Relaxed surfaces of DyTiFe11 (Imm2)

Miller indices refer to the conventional cell with roughly a = 4.7 Å, b = 8.5 Å, c = 8.4 Å. A slab's termination, or an adsorbate's site, needn't be the most stable one. Unless it was free, the lattice is the bulk crystal's, which may come from another functional.

A (011) slab (2 Dy, 22 Fe and 2 Ti atoms, net moment 49.2 μB), relaxed in RPBE with the first 17 atoms held:
26
Lattice="4.7971 0 0 2.3985 6.0572 0 0 0 26.1304" pbc="T T F"
Fe 4.797 1.32 6.521
Fe 2.399 4.489 6.526
Fe 2.399 2.056 7.27
Ti 4.797 3.807 7.256
Fe 3.578 5.986 8.144
Fe 6.016 5.986 8.144
Fe 4.797 2.142 8.993
Fe 2.399 3.791 9.001
Fe 2.399 1.318 9.761
Fe 4.797 4.658 9.862
Dy 2.399 6.002 11.127
Fe 1.196 2.936 11.153
Fe 3.601 2.936 11.153
Fe 2.399 1.204 12.477
Fe 4.797 4.582 12.541
Fe 4.797 2.05 13.318
Ti 2.399 3.726 13.393
Fe 3.602 5.964 14.195
Fe 5.992 5.964 14.195
Fe 2.399 2.026 15.111
Fe 4.797 3.793 15.081
Fe 4.797 1.262 15.837
Fe 2.399 4.635 15.884
Dy 4.797 5.964 17.094
Fe 1.195 2.939 17.169
Fe 3.602 2.939 17.169

A (011) slab with C added as an adsorbate (1 C, 4 Dy, 44 Fe and 4 Ti atoms, net moment 97.2 μB), relaxed in RPBE with the first 34 atoms held:
53
Lattice="2.3985 6.0572 0 -7.1956 6.0572 0 0 0 26.1304" pbc="T T F"
Fe 0 1.32 6.521
Fe -2.399 4.489 6.526
Fe -2.399 7.377 6.521
Fe -4.797 10.546 6.526
Fe -2.399 2.056 7.27
Ti 0 3.807 7.256
Fe -4.797 8.113 7.27
Ti -2.399 9.864 7.256
Fe -6.016 5.986 8.144
Fe -3.578 5.986 8.144
Fe -1.219 5.986 8.144
Fe 1.219 5.986 8.144
Fe 0 2.142 8.993
Fe -2.399 3.791 9.001
Fe -2.399 8.199 8.993
Fe -4.797 9.848 9.001
Fe -4.797 7.375 9.761
Fe 0 7.375 9.761
Fe -4.797 4.658 9.862
Fe 0 4.658 9.862
Dy -2.399 6.002 11.127
Dy -4.797 12.059 11.127
Fe -1.196 2.936 11.153
Fe -6 8.993 11.153
Fe -3.594 8.993 11.153
Fe -1.203 8.993 11.153
Fe -4.797 4.582 12.541
Fe 0 4.582 12.541
Fe -4.797 7.262 12.477
Fe 0 7.262 12.477
Fe 0 2.05 13.318
Fe -2.399 8.107 13.318
Ti -2.399 3.726 13.393
Ti -4.797 9.783 13.393
Fe -1.209 5.933 14.221
Fe -5.982 5.99 14.179
Fe -3.599 5.968 14.204
Fe 1.196 5.953 14.178
Fe -0.048 3.789 15.075
Fe 0.036 8.037 15.081
Fe -4.762 8.12 15.108
Fe -2.375 9.877 15.065
Fe 0.011 1.293 15.798
Fe -2.381 7.262 15.856
Fe -4.761 10.745 15.852
Fe -2.525 4.599 16.025
C -4.142 4.071 16.988
Dy 0.095 5.848 17.113
Fe -5.906 9.097 17.096
Fe -3.433 9.194 17.143
Fe -1.095 2.853 17.214
Dy -4.881 6.274 17.208
Fe -0.988 8.519 17.263

A (011) slab with O added as an adsorbate (4 Dy, 44 Fe, 1 O and 4 Ti atoms, net moment 98.1 μB), relaxed in RPBE with the first 34 atoms held:
53
Lattice="2.3985 6.0572 0 -7.1956 6.0572 0 0 0 26.1304" pbc="T T F"
Fe 0 1.32 6.521
Fe -2.399 4.489 6.526
Fe -2.399 7.377 6.521
Fe -4.797 10.546 6.526
Fe -2.399 2.056 7.27
Ti 0 3.807 7.256
Fe -4.797 8.113 7.27
Ti -2.399 9.864 7.256
Fe -6.016 5.986 8.144
Fe -3.578 5.986 8.144
Fe -1.219 5.986 8.144
Fe 1.219 5.986 8.144
Fe 0 2.142 8.993
Fe -2.399 3.791 9.001
Fe -2.399 8.199 8.993
Fe -4.797 9.848 9.001
Fe -4.797 7.375 9.761
Fe 0 7.375 9.761
Fe -4.797 4.658 9.862
Fe 0 4.658 9.862
Dy -2.399 6.002 11.127
Dy -4.797 12.059 11.127
Fe -1.196 2.936 11.153
Fe -6 8.993 11.153
Fe -3.594 8.993 11.153
Fe -1.203 8.993 11.153
Fe -4.797 4.582 12.541
Fe 0 4.582 12.541
Fe -4.797 7.262 12.477
Fe 0 7.262 12.477
Fe 0 2.05 13.318
Fe -2.399 8.107 13.318
Ti -2.399 3.726 13.393
Ti -4.797 9.783 13.393
Fe -5.99 5.982 14.199
Fe -3.603 5.977 14.192
Fe -1.193 5.966 14.207
Fe 1.191 5.971 14.214
Fe -0.004 3.784 15.046
Fe -2.393 2.022 15.143
Fe -4.802 8.095 15.124
Fe -2.399 9.853 15.076
Fe -2.396 7.319 15.84
Fe -0.001 1.282 15.851
Fe -2.427 4.627 15.863
Fe -4.77 10.699 15.864
Dy -4.795 5.996 17.087
Fe -1.217 2.987 17.209
Dy -0.005 5.872 17.222
Fe -3.596 8.992 17.166
Fe -1.203 8.98 17.178
Fe -5.974 9.056 17.201
O 0.004 3.922 18.297

A (011) slab (4 Dy, 44 Fe and 4 Ti atoms, net moment 98.2 μB), relaxed in RPBE with the first 34 atoms held:
52
Lattice="2.3985 6.0572 0 -7.1956 6.0572 0 0 0 26.1304" pbc="T T F"
Fe 0 1.32 6.521
Fe -2.399 4.489 6.526
Fe -2.399 7.377 6.521
Fe -4.797 10.546 6.526
Fe -2.399 2.056 7.27
Ti 0 3.807 7.256
Fe -4.797 8.113 7.27
Ti -2.399 9.864 7.256
Fe -6.016 5.986 8.144
Fe -3.578 5.986 8.144
Fe -1.219 5.986 8.144
Fe 1.219 5.986 8.144
Fe 0 2.142 8.993
Fe -2.399 3.791 9.001
Fe -2.399 8.199 8.993
Fe -4.797 9.848 9.001
Fe -4.797 7.375 9.761
Fe 0 7.375 9.761
Fe -4.797 4.658 9.862
Fe 0 4.658 9.862
Dy -2.399 6.002 11.127
Dy -4.797 12.059 11.127
Fe -1.196 2.936 11.153
Fe -6 8.993 11.153
Fe -3.594 8.993 11.153
Fe -1.203 8.993 11.153
Fe -4.797 4.582 12.541
Fe 0 4.582 12.541
Fe -4.797 7.262 12.477
Fe 0 7.262 12.477
Fe 0 2.05 13.318
Fe -2.399 8.107 13.318
Ti -2.399 3.726 13.393
Ti -4.797 9.783 13.393
Fe -5.992 5.967 14.196
Fe -3.603 5.967 14.197
Fe -1.195 5.968 14.196
Fe 1.194 5.967 14.197
Fe -2.398 2.03 15.113
Fe -0.002 3.795 15.081
Fe -4.797 8.086 15.113
Fe -2.399 9.852 15.081
Fe 0.001 1.265 15.837
Fe -2.398 7.322 15.837
Fe -2.399 4.638 15.883
Fe -4.798 10.695 15.883
Dy -4.797 5.968 17.095
Dy 0 5.968 17.095
Fe -1.196 2.943 17.17
Fe -6.001 9 17.169
Fe -3.594 8.999 17.17
Fe -1.204 9.001 17.169
